Relaxed point defects in MgTe (F-43m)

Each is one defect in a periodic cell, named by the atoms that it adds and removes. Nearby atoms may have rearranged, and its site needn't be the most stable one. Unless it was free, the lattice is the bulk crystal's, which may come from another functional.

Sn in place of one Te atom (Mg27SnTe26, charge +2), relaxed in r2SCAN+rVV10:
54
Lattice="9.662 0 -9.662 0 9.662 -9.662 9.662 9.662 0" pbc="T T T"
Te 17.59 17.474 -17.681
Te 14.372 14.2 -17.564
Sn 12.139 12.225 -16.861
Mg 13.277 9.827 -15.709
Te 8.057 11.327 -14.696
Te 11.295 8.231 -14.601
Te 11.425 14.192 -14.624
Te 17.744 14.564 -14.454
Te 14.476 17.73 -14.505
Te 14.929 11.266 -14.062
Mg 9.652 9.779 -12.974
Mg 6.446 6.502 -12.877
Mg 9.601 15.864 -12.938
Mg 13.04 12.781 -12.722
Te 11.102 5.112 -11.486
Te 7.949 8.28 -11.366
Te 11.304 17.473 -11.398
Te 11.295 11.225 -11.268
Te 4.611 11.337 -11.254
Te 8.018 14.282 -11.308
Te 14.543 7.958 -11.219
Te 14.535 14.557 -11.243
Te 17.99 11.297 -11.005
Mg 12.628 3.52 -9.974
Mg 9.421 18.743 -9.904
Mg 9.55 6.667 -9.778
Mg 12.89 9.599 -9.664
Mg 6.338 9.785 -9.67
Mg 16.07 12.865 -9.67
Mg 6.387 15.864 -9.725
Mg 3.257 6.412 -9.574
Mg 9.698 12.801 -9.625
Te 7.852 5.099 -8.226
Te 11.271 8 -8.057
Te 14.474 11.254 -8.095
Te 11.275 14.46 -8.051
Te 4.717 8.226 -8.03
Te 8.054 11.226 -8.031
Mg 9.335 3.518 -6.659
Mg 16.06 9.633 -6.514
Mg 12.872 12.845 -6.454
Mg 0.094 6.416 -6.406
Mg 12.894 6.469 -6.435
Mg 6.309 6.571 -6.437
Mg 9.661 9.598 -6.44
Mg 6.605 12.788 -6.286
Te 4.792 4.843 -4.873
Te 11.228 11.255 -4.855
Te 8.109 7.949 -4.794
Mg 3.239 6.579 -3.358
Mg 6.333 3.134 -3.317
Mg 12.806 9.639 -3.26
Mg 9.659 12.874 -3.26
Mg 6.761 9.535 -2.914

Sn in place of one Te atom (Mg27SnTe26, charge +4), loosely relaxed in r2SCAN+rVV10:
54
Lattice="9.662 0 -9.662 0 9.662 -9.662 9.662 9.662 0" pbc="T T T"
Te 14.473 14.497 -17.593
Te 17.719 17.737 -17.615
Te 11.175 8.063 -14.472
Te 14.456 11.408 -14.489
Te 17.713 14.519 -14.479
Te 14.527 17.681 -14.522
Te 7.969 11.274 -14.411
Te 11.262 14.564 -14.416
Mg 6.448 6.444 -12.886
Mg 12.779 6.522 -12.79
Mg 9.661 9.717 -12.811
Mg 16.009 9.844 -12.805
Mg 12.809 12.889 -12.8
Te 11.168 4.845 -11.258
Te 8.072 8.024 -11.299
Te 14.518 14.48 -11.308
Te 14.496 8.091 -11.244
Te 4.796 11.164 -11.241
Te 11.252 11.284 -11.224
Te 17.708 11.4 -11.245
Te 8.003 14.576 -11.151
Te 11.389 17.765 -11.234
Mg 6.678 9.668 -9.662
Mg 12.883 15.876 -9.665
Mg 9.656 6.508 -9.605
Mg 12.863 9.678 -9.632
Mg 9.662 12.885 -9.644
Mg 16.022 12.892 -9.601
Mg 16.019 6.511 -9.514
Sn 2.806 10.064 -9.273
Te 4.781 8.106 -8.165
Te 7.959 4.919 -8.048
Te 11.254 8.08 -8.03
Te 8.068 11.304 -8.016
Te 14.456 11.291 -8.031
Te 11.252 14.478 -8.027
Mg 3.223 3.234 -6.437
Mg 12.821 6.506 -6.43
Mg 9.671 9.68 -6.443
Mg 16.04 9.716 -6.448
Mg 6.514 12.902 -6.419
Mg 9.664 16.048 -6.437
Mg 6.5 6.421 -6.259
Mg 9.287 3.581 -6.084
Mg 3.674 9.22 -5.854
Te 11.252 11.309 -4.852
Te 4.736 4.91 -4.769
Te 7.989 8.198 -4.745
Mg 12.893 9.664 -3.468
Mg 6.497 3.408 -3.258
Mg 9.49 6.392 -3.283
Mg 9.657 12.896 -3.285
Mg 9.012 9.147 -0.534
Mg 3.633 3.762 -0.408

Sn in place of one Te atom (Mg27SnTe26, charge +1, atomic moments summing to 0.5 μB), relaxed in r2SCAN+rVV10:
54
Lattice="9.662 0 -9.662 0 9.662 -9.662 9.662 9.662 0" pbc="T T T"
Sn 11.89 10.952 -18.36
Te 17.831 17.889 -17.759
Te 14.658 14.691 -17.611
Mg 9.727 6.562 -16.149
Mg 16.194 12.941 -16.061
Te 11.334 8.248 -14.603
Te 11.318 14.356 -14.559
Te 17.8 14.612 -14.517
Te 14.476 17.73 -14.461
Te 14.641 11.334 -14.423
Te 7.864 11.198 -14.34
Mg 12.864 6.576 -12.975
Mg 9.608 15.906 -12.951
Mg 9.663 3.264 -12.908
Mg 9.682 9.649 -12.856
Mg 16.102 16.094 -12.893
Mg 12.911 12.814 -12.842
Mg 6.225 12.815 -12.706
Te 11.234 4.983 -11.354
Te 17.68 11.312 -11.369
Te 11.219 17.489 -11.385
Te 8.017 8.071 -11.274
Te 14.499 8.059 -11.274
Te 14.495 14.483 -11.296
Te 11.254 11.268 -11.247
Te 7.965 14.412 -11.246
Te 4.512 11.134 -10.981
Mg 13.019 3.762 -9.69
Mg 9.626 6.487 -9.655
Mg 16.222 6.579 -9.659
Mg 12.866 9.643 -9.663
Mg 16.038 12.808 -9.71
Mg 12.857 16.03 -9.673
Mg 6.438 9.583 -9.565
Mg 9.634 12.856 -9.63
Te 8.048 4.738 -8.12
Te 4.865 7.892 -8.038
Te 11.247 8.049 -8.038
Te 8.023 11.252 -8.022
Te 14.448 11.262 -8.046
Te 11.239 14.476 -8.038
Mg 16.052 9.63 -6.484
Mg 3.514 9.764 -6.453
Mg 6.431 6.296 -6.423
Mg 12.859 6.491 -6.413
Mg 9.621 9.626 -6.416
Mg 12.829 12.855 -6.431
Mg 9.243 3.421 -6.079
Te 8.041 7.932 -4.854
Te 4.769 4.769 -4.771
Te 11.226 11.25 -4.814
Mg 6.486 9.591 -3.235
Mg 12.751 9.568 -3.23
Mg 9.708 9.678 -0.289

Sn in place of one Te atom (Mg27SnTe26, charge +3, atomic moments summing to 0.4 μB), relaxed in r2SCAN+rVV10:
54
Lattice="9.662 0 -9.662 0 9.662 -9.662 9.662 9.662 0" pbc="T T T"
Mg 16.191 16.24 -19.232
Te 17.846 17.833 -17.661
Te 14.638 14.632 -17.549
Te 11.24 14.396 -14.574
Te 11.272 8.193 -14.519
Te 14.517 17.697 -14.503
Te 7.888 11.247 -14.394
Te 17.814 14.582 -14.448
Te 14.672 11.422 -14.33
Mg 6.454 6.449 -12.883
Mg 12.798 6.569 -12.836
Mg 9.658 9.73 -12.83
Mg 12.826 12.88 -12.842
Mg 16.173 9.69 -12.745
Te 11.267 17.495 -11.477
Te 8.054 8.067 -11.288
Te 14.514 14.468 -11.321
Te 11.214 4.904 -11.23
Te 14.509 8.065 -11.221
Te 11.258 11.289 -11.232
Te 17.816 11.333 -11.198
Te 7.949 14.469 -11.215
Te 4.593 11.154 -11.123
Mg 12.767 15.884 -9.777
Mg 6.545 9.647 -9.653
Mg 16.03 12.835 -9.673
Mg 9.628 6.525 -9.597
Mg 12.856 9.658 -9.645
Mg 9.609 12.847 -9.648
Sn 2.766 10.354 -8.891
Te 4.638 8.082 -8.215
Te 7.862 4.941 -8.1
Te 14.452 11.272 -8.051
Te 11.253 8.075 -8.015
Te 8.014 11.26 -8.019
Te 11.211 14.456 -8.046
Mg 16.041 9.665 -6.483
Mg 12.814 12.837 -6.465
Mg 0.07 6.473 -6.434
Mg 12.826 6.488 -6.407
Mg 9.609 9.631 -6.426
Mg 6.587 12.945 -6.37
Mg 6.315 6.423 -6.332
Mg 9.143 3.548 -6.144
Mg 3.65 9.558 -5.999
Te 4.654 4.843 -4.783
Te 7.952 8.045 -4.826
Te 11.213 11.258 -4.843
Mg 12.781 9.562 -3.383
Mg 9.52 6.283 -3.331
Mg 0.038 3.239 -3.229
Mg 6.356 3.323 -3.227
Mg 3.695 3.89 -0.303
Mg 9.596 9.39 -0.315

Sn in place of one Te atom (Mg64SnTe63, charge -2), relaxed in r2SCAN+rVV10:
128
Lattice="-12.8827 0 12.8827 0 12.8827 12.8827 -12.8827 12.8827 0" pbc="T T T"
Mg -6.424 3.22 3.219
Mg -9.665 6.461 3.218
Mg -12.885 9.706 3.226
Mg -16.061 12.879 3.223
Te -4.838 4.843 4.842
Te -8.043 8.049 4.839
Te -11.252 11.231 4.868
Te -14.543 14.511 4.874
Mg -6.436 6.452 6.447
Mg -12.883 12.882 6.385
Mg -9.664 3.22 6.46
Mg -3.23 3.224 6.457
Mg -9.663 9.657 6.454
Te -8.041 4.843 8.046
Te -11.276 8.049 8.049
Te -14.491 11.267 8.043
Te -17.713 14.485 8.048
Te -11.28 14.489 8.034
Te -4.823 8.063 8.059
Te -8.038 11.27 8.06
Te -14.5 17.729 8.065
Mg -9.669 12.886 9.64
Mg -12.88 16.097 9.643
Mg -12.877 3.218 9.718
Mg -9.66 6.457 9.656
Mg -12.895 9.649 9.657
Mg -6.425 9.683 9.673
Mg -22.543 12.881 9.707
Mg -16.111 12.865 9.654
Mg -19.306 16.107 9.651
Mg -16.088 19.344 9.675
Te -11.241 4.867 11.233
Te -20.889 14.512 11.222
Te -14.488 8.035 11.277
Te -8.035 8.07 11.263
Te -17.722 11.267 11.274
Te -11.272 11.267 11.265
Te -4.816 11.282 11.28
Te -14.499 14.492 11.266
Te -8.054 14.488 11.268
Te -17.697 17.73 11.263
Te -11.278 17.713 11.269
Te -14.484 20.951 11.281
Mg -16.05 3.217 12.888
Mg -12.875 6.376 12.89
Mg -6.407 6.477 12.885
Mg -16.108 9.649 12.87
Mg -9.668 9.642 12.884
Mg -22.54 9.705 12.88
Mg -19.379 12.882 12.883
Mg -12.891 12.874 12.874
Mg -6.426 12.89 12.889
Mg -22.589 16.041 12.932
Mg -16.122 16.097 12.885
Mg -9.658 16.107 12.877
Mg -12.875 19.341 12.89
Mg -16.072 22.578 12.91
Mg -25.586 13.047 13.063
Te -20.877 17.77 14.45
Te -14.533 4.867 14.523
Te -17.715 8.048 14.49
Te -11.276 8.037 14.49
Te -20.896 11.229 14.512
Te -14.499 11.267 14.493
Te -8.053 11.268 14.488
Te -17.73 14.489 14.486
Te -11.276 14.489 14.489
Te -4.821 14.495 14.498
Te -14.496 17.713 14.488
Te -8.052 17.716 14.497
Te -11.27 20.947 14.495
Te -17.688 20.96 14.497
Te -14.484 24.164 14.485
Sn -24.065 14.599 14.58
Mg -22.615 12.933 16.031
Mg -16.109 6.456 16.106
Mg -12.881 9.642 16.097
Mg -19.31 9.656 16.102
Mg -16.124 12.886 16.096
Mg -9.659 12.877 16.107
Mg -25.717 16.039 16.055
Mg -19.4 16.087 16.085
Mg -12.888 16.107 16.107
Mg -22.563 19.243 16.084
Mg -16.118 19.319 16.111
Mg -19.329 22.528 16.11
Te -14.502 8.069 17.73
Te -17.704 11.269 17.727
Te -11.277 11.269 17.712
Te -14.497 14.488 17.712
Te -8.051 14.497 17.715
Te -17.729 17.693 17.697
Te -11.268 17.715 17.714
Te -20.954 20.913 17.694
Te -14.494 20.928 17.71
Te -17.718 24.151 17.708
Te -20.892 14.455 17.754
Te -24.198 17.768 17.767
Mg -22.563 16.086 19.245
Mg -16.091 9.683 19.34
Mg -19.298 12.9 19.348
Mg -12.876 12.891 19.34
Mg -16.116 16.109 19.325
Mg -19.34 19.306 19.308
Mg -12.892 19.323 19.331
Mg -22.538 22.528 19.319
Mg -16.108 22.537 19.32
Mg -19.323 25.754 19.326
Mg -12.878 6.475 19.355
Te -14.485 11.283 20.95
Te -11.268 14.495 20.945
Te -20.952 17.692 20.917
Te -14.489 17.701 20.937
Te -17.722 20.918 20.926
Te -20.94 24.151 20.931
Te -17.689 14.495 20.959
Te -24.151 20.959 20.959
Mg -19.324 16.109 22.531
Mg -22.537 19.318 22.529
Mg -16.103 19.313 22.545
Mg -19.328 22.537 22.54
Mg -16.068 12.916 22.58
Mg -25.737 22.578 22.576
Te -14.475 14.476 24.174
Te -17.712 17.701 24.158
Te -20.939 20.927 24.154
Te -24.163 24.164 24.166
Mg -19.317 19.323 25.756

Sn in place of one Te atom (Mg64SnTe63, atomic moments summing to 0.9 μB), relaxed in r2SCAN+rVV10:
128
Lattice="-12.8827 0 12.8827 0 12.8827 12.8827 -12.8827 12.8827 0" pbc="T T T"
Mg -3.202 3.195 0.006
Mg -6.435 6.438 0.006
Mg -3.214 6.419 3.203
Te -4.832 4.824 4.823
Te -8.066 8.057 4.818
Te -11.269 11.316 4.787
Te -14.462 14.494 4.809
Mg -3.215 3.21 6.424
Mg -12.878 6.44 6.446
Mg -6.461 6.432 6.422
Mg -0.007 6.44 6.443
Mg -3.245 9.636 6.407
Mg -16.089 9.664 6.447
Mg -9.686 9.677 6.409
Mg -19.317 12.882 6.448
Mg -12.873 12.882 6.439
Mg -6.446 12.866 6.436
Te -4.848 8.036 8.035
Te -11.267 8.056 8.049
Te -8.072 11.265 8.035
Te -14.493 17.701 8.042
Te -8.061 4.825 8.052
Te -14.482 11.279 8.057
Te -17.71 14.498 8.057
Te -11.263 14.495 8.054
Mg -3.242 6.417 9.641
Mg -6.475 9.637 9.639
Mg -0.032 9.602 9.603
Mg -3.296 12.839 9.587
Mg -6.46 3.211 9.669
Mg -16.085 6.432 9.682
Mg -9.681 6.422 9.668
Mg -19.319 9.665 9.677
Mg -12.877 9.659 9.667
Mg -16.101 12.884 9.668
Mg -9.658 12.879 9.663
Mg -12.88 16.101 9.661
Mg -6.419 16.103 9.688
Mg -9.655 19.337 9.686
Te -4.864 11.244 11.248
Te -11.269 4.798 11.31
Te -8.069 8.034 11.273
Te -14.478 8.05 11.291
Te -17.712 11.28 11.286
Te -11.266 11.271 11.277
Te -20.959 14.493 11.304
Te -14.488 14.494 11.277
Te -8.048 14.488 11.275
Te -17.725 17.702 11.273
Te -11.269 17.708 11.273
Te -14.515 20.905 11.251
Mg -0.169 12.758 12.699
Mg -12.869 6.439 12.902
Mg -6.441 6.441 12.878
Mg -3.274 9.608 12.853
Mg -16.101 9.66 12.891
Mg -9.656 9.663 12.887
Mg -19.33 12.883 12.898
Mg -12.879 12.88 12.887
Mg -6.438 12.874 12.88
Mg -16.103 16.102 12.884
Mg -9.658 16.099 12.885
Mg -12.889 19.317 12.876
Mg -9.685 22.557 12.884
Mg -22.483 16.153 12.962
Sn -24.336 14.329 14.312
Te -14.45 4.792 14.505
Te -17.716 8.055 14.5
Te -11.258 8.054 14.509
Te -20.986 11.318 14.5
Te -14.489 11.271 14.5
Te -8.045 11.27 14.499
Te -17.711 14.497 14.502
Te -11.268 14.489 14.497
Te -4.829 14.484 14.493
Te -14.492 17.709 14.496
Te -8.048 17.708 14.495
Te -17.733 20.911 14.507
Te -11.279 20.926 14.487
Te -14.563 24.083 14.464
Te -20.89 17.755 14.551
Mg -19.359 9.677 16.078
Mg -12.88 9.663 16.111
Mg -16.103 12.88 16.108
Mg -9.658 12.881 16.107
Mg -22.517 13.026 16.141
Mg -19.27 16.129 16.135
Mg -12.88 16.1 16.107
Mg -6.44 16.092 16.1
Mg -16.079 19.34 16.109
Mg -9.668 19.317 16.097
Mg -22.508 19.376 16.141
Mg -19.299 22.565 16.112
Mg -12.88 22.559 16.078
Mg -16.082 25.759 16.085
Mg -25.671 16.144 16.172
Te -14.493 8.033 17.697
Te -17.731 11.265 17.693
Te -11.266 11.27 17.721
Te -14.49 14.489 17.718
Te -8.048 14.488 17.718
Te -17.672 17.74 17.744
Te -11.271 17.708 17.718
Te -14.469 20.949 17.719
Te -17.69 24.171 17.726
Te -20.884 14.55 17.763
Te -24.095 17.758 17.763
Te -20.897 20.972 17.751
Mg -12.886 12.874 19.327
Mg -16.079 16.103 19.345
Mg -9.666 16.093 19.325
Mg -22.537 22.564 19.349
Mg -22.512 16.128 19.378
Mg -19.296 19.34 19.353
Te -14.518 11.243 20.9
Te -17.747 14.502 20.901
Te -11.273 14.485 20.936
Te -14.47 17.717 20.95
Te -24.14 20.907 20.914
Te -20.902 17.738 20.977
Te -17.686 20.944 20.963
Te -20.921 24.171 20.957
Mg -12.88 16.078 22.559
Mg -22.564 25.758 22.563
Te -14.603 14.477 24.044
Te -24.181 24.073 24.075
Te -17.695 17.715 24.18
Te -20.926 20.947 24.18

Sn in place of one Te atom (Mg64SnTe63, charge -1, atomic moments summing to 0.4 μB), relaxed in r2SCAN+rVV10:
128
Lattice="-12.8827 0 12.8827 0 12.8827 12.8827 -12.8827 12.8827 0" pbc="T T T"
Mg -6.424 3.218 3.211
Mg -6.414 9.625 3.226
Mg -12.884 9.687 3.214
Mg -16.021 12.92 3.206
Mg -9.652 12.833 3.269
Te -14.385 14.585 4.725
Te -4.815 4.826 4.825
Te -8.038 8.028 4.846
Te -11.269 11.197 4.9
Mg -6.427 0.023 6.45
Mg -6.435 6.409 6.445
Mg -3.215 9.637 6.436
Mg -16.097 9.689 6.431
Mg -12.879 12.918 6.369
Mg -16.051 16.078 6.39
Mg -9.672 3.219 6.457
Mg -9.657 9.621 6.474
Mg -6.42 12.861 6.464
Te -14.498 11.328 8.028
Te -11.267 14.497 8.036
Te -14.488 17.709 8.038
Te -8.057 4.827 8.064
Te -11.287 8.034 8.073
Te -4.83 8.033 8.051
Te -8.043 11.25 8.064
Te -17.714 14.541 8.051
Mg -12.894 9.7 9.628
Mg -9.664 12.885 9.643
Mg -3.24 12.863 9.64
Mg -12.874 16.101 9.646
Mg -12.887 22.504 9.63
Mg -9.676 6.434 9.673
Mg -6.444 9.638 9.667
Mg -19.333 9.689 9.67
Mg -22.551 12.918 9.734
Mg -16.12 12.905 9.654
Mg -19.377 16.078 9.713
Mg -16.109 19.292 9.658
Te -11.321 4.886 11.247
Te -14.527 8.115 11.243
Te -8.059 8.045 11.277
Te -17.747 11.331 11.277
Te -11.274 11.281 11.268
Te -4.84 11.252 11.263
Te -14.496 14.507 11.271
Te -8.048 14.487 11.266
Te -17.729 17.708 11.277
Te -11.269 17.713 11.266
Te -14.507 20.911 11.258
Te -21.044 14.586 11.377
Mg -12.924 6.49 12.849
Mg -0.008 12.835 12.837
Mg -16.064 3.21 12.866
Mg -19.315 6.443 12.874
Mg -22.543 9.687 12.889
Mg -16.141 9.702 12.874
Mg -9.666 9.665 12.884
Mg -19.409 12.92 12.898
Mg -12.889 12.89 12.878
Mg -6.422 12.886 12.881
Mg -16.122 16.101 12.891
Mg -9.655 16.105 12.875
Mg -19.343 19.312 12.895
Mg -12.88 19.327 12.885
Mg -16.128 22.51 12.878
Mg -9.901 3.31 13.082
Te -14.495 4.868 14.463
Te -17.69 8.035 14.485
Te -11.276 8.062 14.49
Te -20.885 11.212 14.519
Te -14.498 11.281 14.493
Te -8.048 11.282 14.49
Sn -24.151 14.232 14.493
Te -17.732 14.499 14.499
Te -11.274 14.501 14.492
Te -4.814 14.498 14.485
Te -14.499 17.714 14.494
Te -8.047 17.713 14.49
Te -20.934 17.753 14.519
Te -17.737 20.919 14.499
Te -11.272 20.931 14.493
Te -14.542 24.097 14.469
Mg -12.646 3.306 15.9
Mg -16.084 6.427 16.088
Mg -12.881 9.666 16.101
Mg -6.407 9.701 16.109
Mg -16.124 12.886 16.103
Mg -9.658 12.89 16.106
Mg -19.368 16.091 16.115
Mg -12.891 16.105 16.109
Mg -16.114 19.324 16.111
Mg -9.665 19.327 16.101
Mg -22.509 19.374 16.133
Te -14.486 8.043 17.706
Te -17.702 11.25 17.723
Te -11.273 11.282 17.717
Te -14.499 14.487 17.716
Te -8.05 14.507 17.714
Te -17.724 17.709 17.711
Te -11.277 17.713 17.719
Te -24.11 17.766 17.734
Te -14.5 20.934 17.711
Te -20.903 20.997 17.741
Te -17.684 24.213 17.708
Te -20.884 14.454 17.766
Mg -12.883 12.887 19.341
Mg -22.523 16.091 19.295
Mg -16.115 16.104 19.324
Mg -25.752 19.315 19.311
Mg -19.317 19.33 19.33
Mg -12.897 19.327 19.327
Mg -22.536 22.582 19.356
Te -14.501 11.25 20.922
Te -17.712 14.491 20.932
Te -11.279 14.498 20.949
Te -20.927 17.712 20.934
Te -14.504 17.713 20.931
Te -24.142 20.917 20.911
Te -17.717 20.964 20.932
Te -20.933 24.211 20.958
Mg -19.315 16.102 22.539
Mg -22.532 19.327 22.54
Mg -16.115 19.333 22.535
Mg -12.908 16.093 22.57
Te -14.542 14.455 24.103
Te -24.159 24.079 24.087
Te -17.708 17.711 24.152
Te -20.929 20.934 24.154

As in place of one Te atom (AsMg64Te63, charge -1), relaxed in r2SCAN+rVV10:
128
Lattice="-12.8827 0 12.8827 0 12.8827 12.8827 -12.8827 12.8827 0" pbc="T T T"
Mg -6.429 3.217 3.219
Mg -9.666 6.457 3.217
Mg -12.882 9.704 3.218
Mg -16.063 12.881 3.218
Te -4.831 4.839 4.831
Te -8.049 8.059 4.831
Te -11.247 11.295 4.804
Te -14.474 14.518 4.806
Mg -12.883 6.445 6.447
Mg -6.441 6.448 6.439
Mg -9.673 9.687 6.419
Mg -19.321 12.881 6.445
Mg -12.881 12.884 6.392
Mg -16.083 16.096 6.419
Mg -9.668 3.217 6.457
Te -8.048 4.838 8.047
Te -11.256 8.053 8.049
Te -14.486 11.278 8.044
Te -17.713 14.509 8.049
Te -11.275 14.492 8.037
Te -4.827 8.057 8.055
Te -8.05 11.274 8.051
Te -14.494 17.716 8.054
Mg -9.668 12.889 9.647
Mg -12.876 16.097 9.648
Mg -12.878 3.219 9.711
Mg -16.101 6.433 9.665
Mg -9.67 6.424 9.682
Mg -12.883 9.657 9.654
Mg -6.441 9.67 9.665
Mg -22.546 12.885 9.707
Mg -16.105 12.883 9.652
Mg -19.342 16.097 9.681
Mg -16.097 19.326 9.667
Te -11.242 4.809 11.295
Te -14.484 8.045 11.276
Te -8.047 8.057 11.27
Te -17.715 11.276 11.271
Te -11.27 11.272 11.268
Te -4.827 11.274 11.272
Te -20.955 14.52 11.293
Te -14.494 14.497 11.269
Te -8.051 14.487 11.271
Te -17.711 17.719 11.272
Te -11.278 17.715 11.271
Te -14.491 20.939 11.273
Mg -16.056 3.219 12.892
Mg -19.316 6.445 12.885
Mg -12.88 6.396 12.882
Mg -9.671 9.648 12.886
Mg -22.541 9.707 12.89
Mg -16.105 9.657 12.88
Mg -19.364 12.882 12.877
Mg -12.887 12.879 12.878
Mg -6.429 12.887 12.889
Mg -16.117 16.097 12.887
Mg -9.658 16.107 12.879
Mg -19.348 19.302 12.893
Mg -12.877 19.338 12.888
Mg -16.085 22.563 12.895
Mg -25.606 13.037 13.048
Mg -22.696 15.948 13.037
Te -14.468 4.811 14.524
Te -11.274 8.04 14.493
Te -17.71 8.055 14.509
Te -20.951 11.299 14.519
Te -14.496 11.273 14.498
Te -8.056 11.27 14.488
As -24.151 14.498 14.502
Te -17.726 14.492 14.49
Te -11.276 14.496 14.492
Te -4.821 14.494 14.495
Te -20.957 17.691 14.469
Te -14.495 17.714 14.487
Te -8.05 17.716 14.499
Te -17.717 20.93 14.479
Te -11.271 20.947 14.493
Te -14.471 24.177 14.469
Mg -22.692 13.037 15.953
Mg -25.612 15.952 15.957
Mg -16.078 6.427 16.096
Mg -12.878 9.649 16.098
Mg -19.338 9.688 16.095
Mg -16.118 12.89 16.098
Mg -9.662 12.88 16.106
Mg -19.369 16.098 16.1
Mg -12.888 16.107 16.109
Mg -22.551 19.277 16.101
Mg -16.109 19.325 16.103
Mg -19.324 22.537 16.102
Te -14.493 8.058 17.723
Te -17.71 11.274 17.722
Te -11.278 11.272 17.717
Te -20.954 14.468 17.695
Te -14.494 14.488 17.717
Te -8.054 14.498 17.717
Te -24.182 17.692 17.698
Te -17.718 17.703 17.705
Te -11.268 17.716 17.715
Te -20.945 20.929 17.706
Te -14.487 20.935 17.705
Te -17.713 24.158 17.705
Mg -16.096 9.672 19.33
Mg -19.339 12.898 19.309
Mg -12.878 12.888 19.341
Mg -22.546 16.1 19.282
Mg -16.107 16.103 19.33
Mg -25.753 19.308 19.31
Mg -19.332 19.314 19.316
Mg -22.546 22.539 19.328
Mg -16.101 22.545 19.32
Te -14.49 11.275 20.944
Te -17.707 14.481 20.941
Te -11.273 14.494 20.948
Te -20.941 17.704 20.934
Te -14.484 17.704 20.94
Te -24.167 20.939 20.942
Te -17.717 20.927 20.93
Te -20.943 24.161 20.938
Mg -19.317 16.103 22.543
Mg -22.543 19.328 22.543
Mg -19.329 22.543 22.545
Mg -16.074 12.901 22.575
Mg -25.748 22.573 22.574
Te -14.463 14.47 24.189
Te -17.708 17.705 24.166
Te -20.939 20.937 24.165
Te -24.174 24.182 24.187

As in place of one Te atom (AsMg64Te63, charge +1), relaxed in r2SCAN+rVV10:
128
Lattice="-12.8827 0 12.8827 0 12.8827 12.8827 -12.8827 12.8827 0" pbc="T T T"
Mg -3.205 0.036 3.192
Mg -3.234 6.425 3.212
Mg -12.849 9.681 3.193
Mg -6.458 9.651 3.211
Te -4.843 4.818 4.817
Te -8.066 8.043 4.816
Te -11.257 11.325 4.768
Te -14.443 14.51 4.768
Mg -3.2 3.208 6.387
Mg -6.44 6.445 6.414
Mg -9.677 9.685 6.386
Mg -12.889 12.879 6.411
Mg -3.251 9.634 6.488
Mg -9.698 16.072 6.546
Mg -0.103 6.497 6.579
Mg -6.391 12.783 6.576
Te -8.071 4.814 7.981
Te -11.308 8.064 7.971
Te -14.514 11.254 7.993
Te -17.703 14.46 7.972
Te -4.865 8.018 8.108
Te -8.097 11.219 8.105
Te -11.324 14.443 8.105
Te -14.551 17.671 8.108
Mg -6.461 3.182 9.537
Mg -9.704 6.424 9.535
Mg -12.92 9.641 9.615
Mg -16.127 12.848 9.616
Mg -6.473 9.652 9.693
Mg -9.705 12.844 9.704
Mg -3.185 12.875 9.714
Mg -12.924 16.062 9.704
Mg -6.452 16.085 9.667
Mg -16.117 19.293 9.697
Mg -9.684 19.316 9.668
Mg -12.894 22.585 9.717
Te -11.397 4.854 11.09
Te -20.915 14.372 11.092
Te -14.543 8.023 11.202
Te -17.744 11.226 11.203
Te -8.167 8.025 11.259
Te -11.329 11.217 11.28
Te -4.829 11.256 11.297
Te -14.554 14.443 11.281
Te -8.074 14.474 11.264
Te -17.747 17.602 11.265
Te -11.295 17.695 11.266
Te -14.512 20.937 11.299
Mg -9.999 2.888 12.372
Mg -6.13 6.761 12.52
Mg -12.758 0.13 12.813
Mg -12.957 6.412 12.822
Mg -16.146 9.621 12.835
Mg -19.356 12.812 12.822
Mg -16.106 3.257 12.889
Mg -9.735 9.648 12.925
Mg -22.513 9.66 12.889
Mg -12.934 12.838 12.887
Mg -6.458 12.886 12.878
Mg -16.122 16.035 12.927
Mg -9.682 16.087 12.875
Mg -12.883 19.31 12.882
Mg -16.015 22.635 12.913
Te -14.471 4.816 14.51
Te -17.734 8.033 14.483
Te -11.334 7.971 14.467
Te -14.551 11.217 14.474
Te -20.951 11.295 14.509
Te -8.081 11.259 14.465
Te -17.799 14.436 14.469
Te -11.304 14.464 14.462
Te -4.833 14.499 14.464
Te -14.509 17.685 14.468
Te -8.061 17.706 14.462
Te -11.268 20.934 14.467
Te -17.674 20.971 14.501
Te -14.349 24.301 14.465
As -23.742 14.905 14.746
Te -21.803 16.845 14.714
Mg -12.943 9.605 16.083
Mg -6.511 9.64 16.082
Mg -16.163 12.824 16.083
Mg -9.7 12.862 16.078
Mg -22.502 13.003 16.101
Mg -25.645 16.146 16.1
Mg -12.905 16.066 16.079
Mg -6.453 16.103 16.074
Mg -16.127 19.254 16.086
Mg -9.663 19.314 16.075
Mg -9.917 6.279 16.152
Mg -19.489 15.851 16.155
Te -17.862 17.641 17.57
Te -21.009 20.789 17.568
Te -14.521 20.941 17.618
Te -17.712 24.13 17.618
Te -14.54 8.034 17.743
Te -17.735 11.229 17.743
Te -11.312 11.223 17.661
Te -14.546 14.455 17.661
Te -8.066 14.473 17.662
Te -11.295 17.701 17.663
Te -20.944 14.374 17.947
Te -24.278 17.71 17.946
Mg -9.706 9.558 19.214
Mg -6.435 12.855 19.238
Mg -16.21 16.061 19.214
Mg -12.913 19.333 19.237
Mg -12.927 12.84 19.264
Mg -9.686 16.081 19.254
Mg -19.379 19.273 19.257
Mg -16.12 22.532 19.259
Te -14.594 17.717 20.773
Te -17.749 20.901 20.827
Te -20.933 24.056 20.773
Te -11.304 14.464 20.855
Te -14.501 11.267 20.951
Te -17.679 14.477 20.982
Te -20.938 17.712 20.954
Te -24.173 20.975 20.984
Mg -9.649 12.793 22.352
Mg -12.976 16.119 22.353
Mg -16.15 19.306 22.461
Mg -19.344 22.5 22.462
Te -17.713 17.711 24.13
Te -20.94 20.937 24.131
Te -14.44 14.56 24.16
Te -24.091 24.214 24.161
Mg -19.333 19.317 25.737
